Relaxed structures from a DFT study of In in place of Hf at the 180° domain wall on (010) in polar orthorhombic (Pca21) Hf0.5Zr0.5O2

They can include metastable forms and reference structures, such as a clean host or a free molecule. Learned potentials proposed many of the starting structures, and made any amorphous part.

The defect with the wall at one place (Hf27InO112Zr28, charge -1), relaxed in r2SCAN+rVV10:
168
Lattice="5.0629 5.2509 0 -5.0629 5.2509 0 0.001 0.0001 35.2089" pbc="T T T"
O -1.282 1.374 0.234
O -3.829 6.5 0.237
O 1.233 6.5 0.237
O -1.282 6.626 0.234
Hf 0.015 2.801 1.152
Zr -2.519 5.073 1.157
Zr 2.544 5.073 1.157
Hf 0.014 8.052 1.153
O 1.893 3.269 2.118
O -0.629 4.555 2.145
O 1.893 8.521 2.117
O -0.629 9.806 2.145
O -0.612 1.931 2.889
O -3.156 5.896 2.913
O 1.907 5.896 2.913
O -0.612 7.182 2.888
Hf 0.039 0.171 3.858
Hf 0.039 5.422 3.858
Zr -2.493 7.702 3.851
Zr 2.57 7.702 3.851
O -1.22 3.858 4.82
O -3.767 4.011 4.817
O 1.296 4.011 4.817
O -1.22 9.109 4.82
O 1.298 1.386 5.238
O -1.218 6.483 5.236
O 3.845 6.483 5.236
O 1.298 6.637 5.238
Hf 0.039 2.796 6.189
Zr -2.493 5.078 6.197
Zr 2.57 5.078 6.197
Hf 0.039 8.047 6.189
O 1.906 3.273 7.143
O 1.906 8.523 7.143
O -0.612 4.556 7.167
O -0.612 9.808 7.167
O -0.626 1.932 7.91
O -3.167 5.895 7.938
O 1.896 5.895 7.938
O -0.626 7.183 7.91
Hf 0.017 0.178 8.895
Hf 0.017 5.429 8.895
Zr -2.516 7.7 8.891
Zr 2.547 7.7 8.891
O 1.237 3.878 9.819
O -1.279 4.001 9.821
O 3.784 4.001 9.821
O 1.237 9.129 9.819
O 1.267 1.372 10.265
O -1.248 6.507 10.268
O 3.815 6.507 10.268
O 1.267 6.623 10.265
Hf -0.025 2.804 11.209
Zr -2.555 5.075 11.216
Zr 2.508 5.075 11.216
Hf -0.025 8.055 11.209
O -1.903 3.27 12.15
O -1.903 8.521 12.149
O 0.62 4.56 12.178
O 0.619 9.811 12.178
O 0.613 1.929 12.918
O -1.905 5.904 12.942
O 3.158 5.904 12.942
O 0.614 7.179 12.917
Hf -0.041 0.171 13.915
Hf -0.041 5.422 13.914
Zr -2.573 7.709 13.91
Zr 2.49 7.708 13.91
O 1.209 3.855 14.859
O -1.307 4.021 14.855
O 3.755 4.021 14.855
O 1.209 9.104 14.857
O -1.293 1.395 15.267
O -3.839 6.48 15.262
O 1.224 6.479 15.263
O -1.292 6.646 15.264
Hf -0.038 2.796 16.251
Zr -2.57 5.084 16.259
Zr 2.493 5.084 16.262
Hf -0.037 8.045 16.251
O -1.88 3.288 17.2
O 0.641 4.543 17.229
O -1.879 8.539 17.198
O 0.639 9.796 17.22
O 0.656 1.908 17.921
O -1.859 5.923 17.947
O 0.659 7.158 17.924
O 3.199 5.919 17.956
Hf -0.021 0.165 18.954
Hf -0.028 5.422 18.96
Zr -2.555 7.71 18.95
Zr 2.51 7.712 18.952
O 1.222 3.854 19.891
O -1.297 4.023 19.89
O 3.773 4.017 19.886
O 1.227 9.103 19.872
O -1.274 1.39 20.305
O -3.818 6.481 20.278
O 1.236 6.491 20.3
O -1.28 6.646 20.295
Hf -0.019 2.793 21.292
Zr -2.561 5.081 21.307
Zr 2.5 5.081 21.295
Hf -0.026 8.058 21.294
O -1.849 3.289 22.248
O 0.632 4.566 22.244
O -1.863 8.549 22.239
O 0.688 9.78 22.211
O 0.71 1.956 22.951
O -1.845 5.916 23.006
O 3.074 5.932 22.999
O 0.622 7.196 23.005
In -0.052 0.169 23.949
Hf -0.002 5.424 23.98
Zr -2.541 7.698 23.985
Zr 2.511 7.716 23.987
O 1.247 3.876 24.94
O -1.26 4.021 24.948
O 3.785 3.98 24.971
O 1.28 9.06 25.016
O -1.308 1.415 25.392
O -3.797 6.536 25.408
O 1.231 6.469 25.365
O -1.266 6.623 25.362
Hf -0.007 2.794 26.299
Zr -2.56 5.087 26.299
Zr 2.53 5.085 26.301
Hf -0.015 8.041 26.307
O -1.846 3.304 27.317
O 0.673 4.536 27.329
O -1.86 8.541 27.309
O 0.656 9.79 27.341
O 0.651 7.168 28.04
O 0.634 1.927 28.052
O -1.875 5.912 28.06
O 3.185 5.908 28.068
Hf -0.034 0.171 29.009
Hf -0.032 5.417 29
Zr -2.567 7.706 28.997
Zr 2.504 7.708 28.993
O 1.231 3.855 30
O -1.284 4.019 30
O 3.777 4.016 29.997
O 1.233 9.104 30
O -1.305 1.394 30.411
O -3.85 6.478 30.41
O 1.211 6.476 30.406
O -1.304 6.643 30.405
Hf -0.036 2.795 31.342
Zr -2.567 5.08 31.346
Zr 2.493 5.082 31.345
Hf -0.036 8.044 31.34
O -1.9 3.277 32.322
O 0.618 4.55 32.347
O -1.901 8.527 32.32
O 0.617 9.8 32.346
O 0.618 1.933 33.088
O -1.903 5.893 33.114
O 3.159 5.892 33.115
O 0.619 7.184 33.086
Hf -0.026 0.176 34.047
Hf -0.026 5.427 34.048
Zr -2.556 7.698 34.039
Zr 2.507 7.698 34.04
O -1.25 3.881 34.997
O -3.798 3.994 34.999
O 1.265 3.994 35
O -1.251 9.132 34.996

The defect with the wall at one place (Hf27InO112Zr28, charge -1), relaxed in r2SCAN+rVV10:
168
Lattice="5.0629 5.2509 0 -5.0629 5.2509 0 0.001 0.0001 35.2089" pbc="T T T"
O -1.205 1.371 0.214
O -3.752 6.506 0.217
O 1.311 6.506 0.217
O -1.205 6.622 0.214
Hf 0.087 2.803 1.159
Zr -2.446 5.074 1.165
Zr 2.617 5.074 1.165
Hf 0.087 8.054 1.159
O -3.098 3.269 2.099
O 1.965 3.269 2.099
O -0.557 4.558 2.127
O -0.557 9.809 2.127
O -0.551 1.927 2.867
O -3.096 5.902 2.892
O 1.967 5.902 2.891
O -0.552 7.177 2.867
Hf 0.104 0.169 3.865
Hf 0.103 5.42 3.864
Zr -2.428 7.706 3.859
Zr 2.635 7.707 3.859
O -1.147 3.853 4.809
O -3.693 4.019 4.805
O 1.369 4.019 4.805
O -1.147 9.102 4.806
O -1.162 1.227 5.211
O -1.162 6.477 5.212
O -3.708 6.643 5.217
O 1.354 6.644 5.214
Hf 0.1 2.794 6.201
Zr -2.431 5.082 6.212
Zr 2.632 5.082 6.208
Hf 0.099 8.043 6.201
O -3.122 3.285 7.147
O 1.942 3.286 7.149
O -0.579 4.541 7.179
O -0.577 9.794 7.17
O -0.593 1.906 7.871
O -3.137 5.917 7.905
O 1.922 5.92 7.897
O -0.597 7.156 7.873
Hf 0.083 0.163 8.904
Hf 0.089 5.42 8.909
Zr -2.448 7.71 8.902
Zr 2.617 7.708 8.9
O -1.161 3.851 9.84
O -3.712 4.015 9.835
O 1.358 4.021 9.839
O -1.165 9.101 9.821
O -1.183 1.228 10.228
O -1.174 6.488 10.249
O 1.342 6.644 10.244
O 1.336 1.388 10.255
Hf 0.081 2.791 11.242
Zr -2.438 5.079 11.245
Hf 0.088 8.056 11.243
Zr 2.622 5.079 11.257
O -3.137 3.296 12.188
O 1.911 3.287 12.198
O -0.57 4.564 12.193
O -0.627 9.778 12.16
O -0.648 1.955 12.901
O -3.012 5.93 12.949
O 1.906 5.914 12.955
O -0.56 7.195 12.954
In 0.113 0.167 13.898
Hf 0.063 5.423 13.929
Zr -2.449 7.715 13.937
Zr 2.603 7.696 13.935
O -1.185 3.875 14.89
O -3.724 3.979 14.92
O 1.322 4.021 14.897
O -1.218 9.059 14.966
O -1.169 6.469 15.314
O 1.328 6.622 15.312
O -3.693 6.665 15.341
O -1.204 1.284 15.357
Hf 0.069 2.793 16.249
Zr 2.621 5.087 16.249
Zr -2.468 5.084 16.251
Hf 0.077 8.04 16.257
O -3.141 3.29 17.258
O 1.908 3.303 17.267
O -0.611 4.536 17.278
O -0.593 9.79 17.29
O -0.572 1.927 18.001
O -3.123 5.908 18.017
O 1.937 5.913 18.009
O -0.589 7.167 17.989
Hf 0.094 5.417 18.949
Zr -2.441 7.708 18.943
Zr 2.629 7.706 18.947
Hf 0.096 0.17 18.959
O -1.169 3.855 19.949
O -3.715 4.016 19.946
O 1.346 4.019 19.949
O -1.17 9.104 19.949
O -1.151 1.227 20.36
O -1.149 6.476 20.355
O -3.696 6.645 20.36
O 1.366 6.643 20.355
Hf 0.099 2.795 21.292
Zr -2.431 5.082 21.295
Zr 2.63 5.08 21.296
Hf 0.099 8.044 21.289
O -3.099 3.276 22.27
O 1.963 3.277 22.272
O -0.556 4.55 22.297
O -0.555 9.801 22.295
O -0.556 1.933 23.037
O -0.556 7.184 23.035
O -3.096 5.892 23.064
O 1.966 5.893 23.064
Hf 0.089 0.176 23.996
Hf 0.088 5.428 23.997
Zr -2.445 7.698 23.99
Zr 2.618 7.699 23.989
O 1.313 3.881 24.946
O -1.202 3.995 24.949
O 1.313 9.132 24.946
O -1.202 9.245 24.949
O -1.171 1.25 25.395
O -1.171 6.501 25.395
O -3.719 6.626 25.392
O 1.344 6.626 25.392
Hf 0.047 2.802 26.311
Zr -2.482 5.074 26.316
Zr 2.58 5.074 26.315
Hf 0.048 8.053 26.311
O -1.831 3.27 27.276
O -4.372 4.555 27.303
O 0.691 4.555 27.304
O -1.831 8.521 27.276
O 0.674 1.931 28.047
O 0.674 7.182 28.047
O -1.845 5.896 28.071
O 3.218 5.896 28.071
Hf 0.023 0.171 29.017
Hf 0.023 5.422 29.017
Zr -2.508 7.703 29.009
Zr 2.555 7.703 29.01
O 1.283 3.858 29.978
O -1.234 4.011 29.976
O 3.829 4.011 29.976
O 1.283 9.109 29.978
O -1.236 1.386 30.397
O -3.782 6.483 30.394
O 1.28 6.483 30.394
O -1.236 6.637 30.397
Hf 0.024 2.796 31.348
Hf 0.024 8.047 31.348
Zr -2.508 5.078 31.355
Zr 2.555 5.078 31.355
O -1.844 3.272 32.301
O -4.388 4.556 32.325
O 0.675 4.556 32.325
O -1.844 8.523 32.301
O 0.689 1.931 33.069
O -1.833 5.894 33.097
O 3.23 5.895 33.097
O 0.689 7.182 33.069
Zr -2.483 7.699 34.049
Zr 2.579 7.7 34.049
Hf 0.046 0.177 34.054
Hf 0.046 5.428 34.054
O -1.173 3.877 34.977
O -3.721 4 34.98
O 1.342 4 34.98
O -1.173 9.128 34.977

The defect with the wall at one place (Hf27InO112Zr28, charge -1), relaxed in r2SCAN+rVV10:
168
Lattice="5.0629 5.2509 0 -5.0629 5.2509 0 0.001 0.0001 35.2089" pbc="T T T"
O -1.277 1.372 0.226
O -3.825 6.502 0.229
O 1.238 6.502 0.229
O -1.277 6.623 0.226
Hf 0.018 2.802 1.157
Zr -2.516 5.073 1.163
Zr 2.547 5.073 1.163
Hf 0.018 8.053 1.157
O 1.898 3.268 2.109
O -0.624 4.557 2.137
O 1.898 8.518 2.109
O -0.624 9.808 2.137
O -0.613 1.929 2.881
O -3.157 5.898 2.905
O 1.905 5.898 2.905
O -0.613 7.18 2.881
Hf 0.038 0.17 3.864
Hf 0.039 5.421 3.864
Zr -2.493 7.703 3.857
Zr 2.57 7.703 3.857
O -1.216 3.857 4.812
O -3.763 4.012 4.809
O 1.3 4.011 4.809
O -1.216 9.108 4.812
O 1.294 1.385 5.23
O -1.222 6.484 5.228
O 3.841 6.484 5.228
O 1.294 6.636 5.23
Hf 0.04 2.796 6.195
Zr -2.492 5.077 6.202
Zr 2.571 5.077 6.202
Hf 0.04 8.048 6.195
O 1.908 3.27 7.135
O 1.909 8.52 7.134
O -0.611 4.558 7.159
O -0.611 9.809 7.159
O -0.63 1.929 7.903
O -3.171 5.896 7.93
O 1.892 5.896 7.93
O -0.63 7.18 7.902
Hf 0.014 0.176 8.901
Hf 0.014 5.427 8.9
Zr -2.519 7.7 8.896
Zr 2.544 7.699 8.896
O 1.232 3.876 9.812
O -1.284 4.001 9.813
O 3.779 4.001 9.813
O 1.232 9.125 9.809
O 1.263 1.369 10.257
O -1.252 6.507 10.26
O 3.81 6.507 10.262
O 1.263 6.619 10.258
Hf -0.027 2.804 11.214
Zr -2.557 5.073 11.221
Zr 2.506 5.073 11.225
Hf -0.026 8.053 11.214
O -1.906 3.266 12.141
O -1.906 8.516 12.138
O 0.616 4.56 12.172
O 0.615 9.813 12.164
O 0.618 1.925 12.91
O -1.895 5.902 12.934
O 3.163 5.898 12.943
O 0.621 7.175 12.912
Hf -0.027 0.166 13.919
Hf -0.034 5.423 13.924
Zr -2.561 7.703 13.915
Zr 2.504 7.705 13.917
O 1.221 3.857 14.848
O -1.298 4.011 14.847
O 3.772 4.006 14.842
O 1.225 9.108 14.829
O -3.82 6.483 15.246
O -1.276 1.381 15.274
O 1.234 6.492 15.268
O -1.282 6.638 15.263
Hf -0.02 2.79 16.252
Zr -2.561 5.076 16.268
Zr 2.499 5.076 16.256
Hf -0.027 8.056 16.254
O -1.853 3.284 17.207
O 0.626 4.564 17.202
O -1.868 8.544 17.198
O 0.684 9.778 17.169
O 0.705 1.956 17.915
O -1.85 5.91 17.97
O 3.066 5.926 17.963
O 0.616 7.196 17.969
In -0.054 0.166 18.909
Hf -0.002 5.422 18.94
Zr -2.542 7.694 18.947
Zr 2.51 7.713 18.949
O 1.248 3.874 19.901
O -1.259 4.019 19.908
O 3.786 3.977 19.932
O 1.281 9.058 19.977
O 1.23 6.467 20.326
O -1.266 6.621 20.323
O -1.308 1.413 20.352
O -3.797 6.533 20.368
Hf -0.005 2.792 21.26
Zr -2.558 5.086 21.26
Zr 2.531 5.083 21.262
Hf -0.014 8.039 21.268
O -1.84 3.305 22.28
O 0.679 4.532 22.292
O -1.854 8.543 22.273
O 0.662 9.786 22.304
O 0.638 1.925 23.011
O -1.872 5.913 23.018
O 3.189 5.909 23.026
O 0.655 7.165 22.998
Hf -0.034 0.169 23.969
Hf -0.032 5.415 23.96
Zr -2.567 7.706 23.957
Zr 2.503 7.709 23.953
O 1.232 3.849 24.968
O -1.283 4.024 24.968
O 3.778 4.022 24.965
O 1.233 9.098 24.967
O -1.305 1.402 25.368
O -3.85 6.47 25.367
O 1.211 6.468 25.363
O -1.304 6.651 25.362
Hf -0.031 2.79 26.307
Zr -2.563 5.084 26.311
Zr 2.498 5.085 26.31
Hf -0.031 8.039 26.304
O -1.866 3.294 27.309
O 0.654 4.53 27.336
O -1.867 8.544 27.307
O 0.653 9.781 27.334
O 0.64 1.913 28.03
O 0.641 7.163 28.028
O -1.879 5.913 28.055
O 3.183 5.912 28.055
Hf -0.04 0.166 29.01
Hf -0.04 5.417 29.011
Zr -2.572 7.707 29.001
Zr 2.491 7.707 29.002
O 1.22 3.85 29.994
O -1.296 4.018 29.992
O 3.767 4.018 29.991
O 1.22 9.101 29.994
O -1.308 1.392 30.4
O -3.854 6.476 30.398
O 1.208 6.476 30.398
O -1.308 6.644 30.4
Hf -0.044 2.793 31.347
Hf -0.044 8.045 31.347
Zr -2.575 5.08 31.352
Zr 2.487 5.08 31.353
O -1.907 3.274 32.314
O 3.156 3.275 32.314
O 0.612 4.552 32.339
O 0.611 9.803 32.339
O 0.62 1.931 33.079
O -1.902 5.894 33.106
O 3.161 5.894 33.107
O 0.62 7.182 33.079
Zr -2.554 7.698 34.047
Zr 2.509 7.698 34.046
Hf -0.024 0.176 34.053
Hf -0.024 5.427 34.053
O -1.246 3.878 34.989
O -3.793 3.996 34.992
O 1.269 3.996 34.992
O -1.246 9.129 34.989

The defect with the wall at one place (Hf27InO112Zr28, charge -1), relaxed in r2SCAN+rVV10:
168
Lattice="5.0629 5.2509 0 -5.0629 5.2509 0 0.001 0.0001 35.2089" pbc="T T T"
O -1.273 1.371 0.226
O -3.82 6.501 0.228
O 1.243 6.501 0.228
O -1.273 6.622 0.226
Hf 0.023 2.8 1.157
Zr -2.511 5.072 1.163
Zr 2.552 5.072 1.163
Hf 0.023 8.051 1.157
O 1.901 3.268 2.111
O -0.621 4.554 2.139
O 1.901 8.519 2.111
O -0.621 9.805 2.139
O -0.608 1.926 2.879
O -3.152 5.898 2.903
O 1.911 5.898 2.903
O -0.608 7.177 2.879
Hf 0.048 0.167 3.863
Hf 0.048 5.418 3.863
Zr -2.483 7.704 3.857
Zr 2.58 7.704 3.856
O -1.206 3.851 4.819
O -3.752 4.016 4.817
O 1.31 4.016 4.817
O -1.206 9.102 4.819
O 1.304 1.391 5.226
O -1.212 6.475 5.224
O 3.851 6.475 5.224
O 1.304 6.642 5.226
Hf 0.046 2.791 6.199
Zr -2.485 5.08 6.207
Zr 2.578 5.08 6.207
Hf 0.047 8.042 6.199
O 1.889 3.285 7.16
O -0.631 4.538 7.186
O 1.89 8.536 7.16
O -0.631 9.789 7.186
O -0.639 1.906 7.884
O -3.182 5.916 7.91
O 1.881 5.916 7.911
O -0.638 7.158 7.885
Hf 0.042 0.165 8.904
Hf 0.043 5.415 8.903
Zr -2.488 7.708 8.898
Zr 2.575 7.707 8.898
O -1.203 3.847 9.847
O -3.751 4.019 9.842
O 1.312 4.02 9.845
O -1.205 9.1 9.847
O 1.298 1.389 10.253
O -1.217 6.479 10.252
O 3.846 6.479 10.253
O 1.299 6.638 10.255
Hf 0.049 2.795 11.241
Zr -2.482 5.076 11.247
Hf 0.05 8.046 11.238
Zr 2.58 5.077 11.251
O -3.145 3.264 12.163
O 1.914 3.269 12.167
O -0.605 4.557 12.195
O -0.604 9.809 12.193
O -0.632 1.923 12.935
O -0.63 7.173 12.93
O -3.173 5.9 12.953
O 1.89 5.897 12.967
Hf 0.019 0.174 13.946
Hf 0.012 5.428 13.948
Zr -2.514 7.7 13.939
Zr 2.547 7.701 13.94
O 1.234 3.876 14.843
O -1.283 3.999 14.847
O 3.786 3.996 14.842
O 1.241 9.126 14.822
O 1.268 1.37 15.28
O -1.255 6.509 15.294
O 3.814 6.506 15.307
O 1.261 6.627 15.3
Hf -0.018 2.798 16.257
Zr -2.553 5.067 16.27
Zr 2.498 5.071 16.26
Hf -0.026 8.067 16.258
O 0.652 9.804 17.148
O -1.888 3.266 17.189
O 0.592 4.585 17.183
O -1.901 8.526 17.18
O 0.661 1.981 17.948
O -1.886 5.896 17.993
O 3.019 5.907 17.99
O 0.578 7.218 17.993
In -0.064 0.17 18.912
Hf -0.011 5.429 18.944
Zr -2.553 7.692 18.952
Zr 2.501 7.711 18.955
O 1.243 3.884 19.9
O -1.264 4.014 19.904
O 3.78 3.971 19.927
O 1.275 9.067 19.974
O 1.225 6.475 20.333
O -1.27 6.618 20.33
O -1.312 1.41 20.358
O -3.8 6.54 20.376
Hf -0.009 2.795 21.26
Zr -2.561 5.086 21.261
Zr 2.527 5.084 21.262
Hf -0.018 8.042 21.268
O -1.847 3.305 22.278
O 0.672 4.535 22.291
O -1.861 8.544 22.271
O 0.655 9.789 22.303
O 0.63 1.929 23.014
O -1.878 5.913 23.021
O 3.182 5.909 23.028
O 0.648 7.169 23.001
Hf -0.038 0.171 23.969
Hf -0.035 5.418 23.961
Zr -2.57 7.707 23.958
Zr 2.5 7.71 23.954
O 1.23 3.852 24.968
O -1.285 4.024 24.967
O 3.776 4.022 24.965
O 1.231 9.101 24.967
O -1.306 1.403 25.369
O -3.851 6.472 25.368
O 1.209 6.47 25.363
O -1.305 6.652 25.363
Hf -0.033 2.792 26.307
Zr -2.565 5.085 26.311
Zr 2.497 5.087 26.311
Hf -0.032 8.04 26.305
O -1.867 3.295 27.309
O 0.653 4.531 27.335
O -1.868 8.545 27.307
O 0.652 9.782 27.334
O 0.64 1.914 28.03
O 0.641 7.164 28.029
O -1.879 5.913 28.055
O 3.183 5.912 28.056
Hf -0.039 0.166 29.01
Hf -0.039 5.418 29.011
Zr -2.571 7.707 29.001
Zr 2.492 7.707 29.002
O 1.222 3.851 29.994
O -1.295 4.018 29.992
O 3.768 4.018 29.991
O 1.222 9.101 29.994
O -1.306 1.392 30.4
O -3.853 6.476 30.398
O 1.21 6.476 30.398
O -1.306 6.644 30.4
Hf -0.041 2.793 31.347
Hf -0.041 8.044 31.347
Zr -2.573 5.08 31.352
Zr 2.49 5.08 31.353
O -1.904 3.275 32.315
O 3.159 3.275 32.315
O 0.615 4.551 32.339
O 0.615 9.802 32.339
O 0.624 1.93 33.078
O -1.898 5.893 33.106
O 3.165 5.893 33.106
O 0.624 7.181 33.078
Zr -2.549 7.697 34.046
Zr 2.513 7.698 34.046
Hf -0.02 0.175 34.053
Hf -0.02 5.426 34.053
O -1.241 3.877 34.989
O -3.789 3.995 34.992
O 1.274 3.995 34.992
O -1.241 9.128 34.989

The defect with the wall at one place (Hf27InO112Zr28, charge -1), relaxed in r2SCAN+rVV10:
168
Lattice="5.0629 5.2509 0 -5.0629 5.2509 0 0.001 0.0001 35.2089" pbc="T T T"
O -1.22 1.374 0.222
O -3.767 6.504 0.225
O 1.296 6.503 0.225
O -1.22 6.625 0.222
Hf 0.076 2.803 1.153
Zr -2.457 5.074 1.159
Zr 2.606 5.074 1.159
Hf 0.077 8.054 1.153
O -3.108 3.27 2.107
O 1.955 3.27 2.107
O -0.567 4.556 2.135
O -0.567 9.807 2.135
O -0.552 1.928 2.874
O -3.096 5.901 2.899
O 1.966 5.9 2.898
O -0.552 7.179 2.874
Hf 0.105 0.169 3.858
Hf 0.105 5.42 3.858
Zr -2.426 7.706 3.852
Zr 2.637 7.706 3.852
O -1.148 3.852 4.815
O -3.695 4.018 4.812
O 1.368 4.018 4.813
O -1.148 9.103 4.814
O -1.155 1.226 5.219
O -1.155 6.476 5.219
O -3.701 6.645 5.221
O 1.362 6.645 5.221
Hf 0.104 2.792 6.194
Zr -2.427 5.081 6.202
Zr 2.636 5.081 6.202
Hf 0.104 8.043 6.194
O -3.118 3.288 7.157
O 1.945 3.288 7.157
O -0.576 4.537 7.184
O -0.575 9.789 7.183
O -0.58 1.907 7.878
O -3.124 5.918 7.904
O 1.939 5.919 7.903
O -0.581 7.157 7.877
Hf 0.105 0.164 8.898
Hf 0.105 5.415 8.898
Zr -2.426 7.709 8.893
Zr 2.637 7.71 8.892
O -1.14 3.844 9.849
O -3.687 4.025 9.845
O 1.376 4.026 9.845
O -1.14 9.093 9.846
O -1.156 1.222 10.242
O -1.155 6.471 10.243
O -3.702 6.647 10.247
O 1.361 6.647 10.244
Hf 0.109 2.792 11.238
Zr -2.423 5.08 11.248
Zr 2.641 5.081 11.246
Hf 0.108 8.041 11.238
O -3.112 3.282 12.182
O 1.952 3.283 12.185
O -0.571 4.539 12.216
O -0.566 9.794 12.205
O -0.585 1.903 12.907
O -3.13 5.915 12.941
O 1.93 5.918 12.934
O -0.59 7.152 12.909
Hf 0.092 0.161 13.941
Hf 0.097 5.418 13.946
Zr -2.441 7.705 13.938
Zr 2.627 7.707 13.936
O -1.156 9.102 14.845
O -1.151 3.854 14.874
O -3.7 4.008 14.865
O 1.367 4.013 14.869
O -1.17 1.235 15.269
O -1.164 6.492 15.288
O -3.715 6.628 15.296
O 1.355 6.635 15.283
Hf 0.096 2.791 16.277
Zr -2.425 5.073 16.283
Zr 2.637 5.071 16.282
Hf 0.103 8.059 16.273
O -3.103 3.283 17.21
O 1.956 3.27 17.208
O -0.532 4.579 17.209
O -0.579 9.798 17.156
O -0.604 1.975 17.962
O -2.987 5.913 18.009
O 1.937 5.894 18.003
O -0.536 7.209 18.002
In 0.126 0.153 18.932
Hf 0.063 5.434 18.963
Zr -2.448 7.718 18.973
Zr 2.614 7.668 18.969
O 1.297 3.892 19.895
O -1.209 4.005 19.903
O 1.336 9.076 19.943
O -1.224 9.221 19.937
O -1.22 1.299 20.406
O -1.182 6.507 20.361
O -3.707 6.647 20.38
O 1.314 6.589 20.351
Hf 0.035 2.799 21.261
Zr -2.503 5.077 21.262
Zr 2.583 5.081 21.268
Hf 0.039 8.051 21.267
O -1.831 3.29 22.26
O -4.379 4.554 22.28
O 0.693 4.551 22.277
O -1.828 8.53 22.262
O 0.655 1.938 23.025
O -1.856 5.899 23.039
O 0.669 7.183 23.019
O 3.201 5.894 23.056
Hf 0.005 0.172 23.97
Hf 0.008 5.421 23.963
Zr -2.527 7.703 23.959
Zr 2.542 7.705 23.959
O 1.275 3.857 24.962
O -1.24 4.017 24.961
O 3.822 4.016 24.962
O 1.275 9.107 24.961
O -1.258 1.397 25.374
O -3.805 6.475 25.37
O 1.257 6.475 25.368
O -1.258 6.647 25.367
Hf 0.015 2.793 26.305
Zr -2.518 5.085 26.308
Zr 2.544 5.086 26.309
Hf 0.014 8.042 26.303
O -1.823 3.294 27.304
O -4.366 4.532 27.33
O 0.697 4.533 27.331
O -1.824 8.544 27.304
O 0.685 1.916 28.029
O 0.685 7.167 28.029
O -1.834 5.912 28.054
O 3.228 5.911 28.055
Hf 0.008 0.168 29.008
Hf 0.008 5.419 29.009
Zr -2.523 7.707 29
Zr 2.539 7.707 29
O 1.27 3.853 29.991
O -1.247 4.019 29.988
O 3.816 4.019 29.989
O 1.27 9.103 29.991
O -1.257 1.393 30.398
O -3.804 6.477 30.396
O 1.259 6.478 30.396
O -1.257 6.644 30.398
Hf 0.008 2.795 31.345
Hf 0.008 8.046 31.345
Zr -2.524 5.082 31.35
Zr 2.539 5.081 31.35
O -1.854 3.276 32.311
O 0.665 4.553 32.336
O -1.854 8.527 32.311
O 0.665 9.804 32.336
O 0.676 1.932 33.075
O -1.846 5.895 33.103
O 3.217 5.895 33.103
O 0.676 7.183 33.075
Zr -2.497 7.699 34.043
Zr 2.566 7.699 34.043
Hf 0.032 0.178 34.05
Hf 0.032 5.429 34.05
O -1.188 3.879 34.985
O -3.736 3.998 34.988
O 1.327 3.998 34.988
O -1.188 9.13 34.985
